Relaxed point defects in CuAlSSe (Cc)

Each is one defect in a periodic cell, named by the atoms that it adds and removes. Nearby atoms may have rearranged, and its site needn't be the most stable one. Unless it was free, the lattice is the bulk crystal's, which may come from another functional.

Al in place of one Cu atom (Al13Cu11S12Se12, charge +1, atomic moments summing to 0.4 μB), loosely relaxed in r2SCAN:
48
Lattice="3.826 -7.6982 5.3579 -3.826 -7.6982 -5.3579 7.7221 -3.8491 -5.4083" pbc="T T T"
S 2.928 -10.543 -9.296
Cu 2.857 -12.446 -8.017
Al 3.03 -8.633 -7.998
Se 4.877 -12.521 -6.705
S 4.881 -8.691 -6.719
Se 1.036 -8.649 -6.697
Cu 4.74 -14.567 -5.363
Cu 0.901 -10.717 -5.38
Al 4.936 -10.531 -5.381
Al 1.011 -6.658 -5.401
Cu 4.717 -6.88 -5.341
Se 6.785 -14.415 -4.052
Se 2.94 -10.555 -4.066
Se -1.105 -6.742 -4.147
S 2.838 -6.704 -4.052
Se 6.786 -6.747 -4.051
S 2.894 -14.39 -4.029
S -0.93 -10.576 -4.022
S 6.767 -10.552 -4.038
Cu 2.892 -16.259 -2.728
Al 3.038 -12.525 -2.75
Cu -1.047 -12.414 -2.661
Cu 6.669 -12.391 -2.684
Al -0.931 -8.728 -2.704
Al 6.817 -8.717 -2.696
Cu 2.805 -8.541 -2.688
Al 2.972 -4.857 -2.731
Cu -1.056 -4.687 -2.734
S 4.814 -12.513 -1.35
Se 1.044 -12.375 -1.373
S 0.93 -8.664 -1.389
Se 4.837 -8.654 -1.363
S 8.669 -8.694 -1.369
Se 0.98 -4.875 -1.396
S 4.798 -4.853 -1.375
Se 8.702 -12.55 -1.35
Al 0.593 -14.533 -0.281
Al 8.795 -10.55 -0.077
Cu 4.739 -10.67 0.012
Al 1.059 -10.417 0.05
Cu 0.873 -6.869 0.016
Al 4.884 -6.681 -0.029
Al 1.049 -2.987 0.038
Se 6.809 -10.58 1.286
Se 2.918 -6.715 1.33
S 2.898 -10.483 1.361
Al 2.963 -8.639 2.738
S 4.9 -8.87 3.994

One Cu vacancy (Al24Cu23S24Se24, charge -1), relaxed in r2SCAN:
95
Lattice="-11.5715 0 5.4251 0.0467 7.6982 -10.7494 0.0467 -7.6982 -10.7494" pbc="T T T"
Cu -0.97 -0.814 -18.822
S -2.811 -1.009 -17.457
Al -2.741 -2.838 -16.106
Cu -2.9 0.845 -16.118
Al -6.632 1.012 -16.056
Se -4.722 -2.894 -14.76
S -0.902 -2.862 -14.77
Se -8.635 0.941 -14.816
S -4.745 1.003 -14.766
Se -0.862 0.955 -14.777
Cu -0.935 -4.702 -13.389
Al -8.523 -0.969 -13.439
Al -0.823 -1.02 -13.434
Cu -4.847 -0.847 -13.42
Al -4.687 2.831 -13.418
Cu -0.996 2.996 -13.433
S -2.832 -4.861 -12.08
Se -10.495 -0.973 -12.055
S -6.692 -1.009 -12.067
Se -2.804 -0.965 -12.084
S -10.546 2.845 -12.057
S -2.846 2.843 -12.079
Se -6.663 2.883 -12.072
Al -2.732 -6.687 -10.699
Cu -10.628 -3.003 -10.705
Cu -2.921 -3.01 -10.736
Al -6.626 -2.84 -10.72
Cu -6.784 0.844 -10.728
Al -10.467 1.005 -10.726
Al -2.762 1.006 -10.737
Cu -2.924 4.703 -10.74
Al -6.62 4.851 -10.719
Se -4.747 -6.74 -9.388
S -0.903 -6.684 -9.418
Se -8.591 -2.893 -9.363
Se -0.885 -2.888 -9.398
S -4.777 -2.85 -9.392
S -8.632 1.001 -9.374
Se -4.742 0.96 -9.39
S -0.926 0.998 -9.396
Se -8.592 4.813 -9.365
Se -0.884 4.816 -9.403
S -4.775 4.852 -9.387
Al -0.87 -4.893 -8.083
Cu -1.021 -0.857 -8.058
Al -0.849 2.847 -8.063
Al -8.599 -4.857 -7.981
Cu -4.872 -4.702 -8.042
Al -4.706 -1.017 -8.045
Cu -8.721 -0.851 -8.029
Al -8.563 2.836 -8.026
Cu -4.867 3.001 -8.042
Al -4.709 6.692 -8.033
S -6.715 -4.863 -6.69
Se -2.837 -4.808 -6.703
S -10.564 -1.005 -6.668
Se -6.679 -0.968 -6.688
S -2.871 -1.005 -6.703
S -6.717 2.843 -6.69
Se -10.528 2.874 -6.668
Se -2.827 2.884 -6.704
S -10.567 6.716 -6.655
Se -6.678 6.742 -6.684
Se -10.514 -4.888 -6.598
Al -10.492 -2.884 -5.362
Al -2.792 -2.845 -5.356
Cu -2.947 0.843 -5.354
Al -10.488 4.893 -5.364
Cu -6.811 -3.015 -5.345
Cu -10.652 0.843 -5.326
Al -6.644 1.008 -5.344
Cu -6.813 4.701 -5.349
S -8.66 -2.859 -3.994
Se -4.77 -2.884 -4.008
S -0.955 -2.849 -4.026
Se -8.616 0.956 -3.984
S -4.803 1.003 -4.011
Se -0.923 0.952 -4.012
S -8.66 4.849 -3.993
Cu -8.748 -4.763 -2.694
Al -8.585 -1.031 -2.652
Cu -4.888 -0.845 -2.657
Al -4.717 2.835 -2.655
Cu -8.746 3.002 -2.65
Al -0.842 -1.025 -2.648
Se -10.554 -0.961 -1.29
S -6.744 -1.008 -1.314
Se -2.852 -0.953 -1.329
S -10.588 2.836 -1.291
Se -6.703 2.882 -1.316
Cu -10.678 -3.012 0.044
Cu -6.83 0.842 0.032
Al -10.516 1.006 0.072
S -8.669 1.01 1.389
Cu -8.786 -0.841 2.744
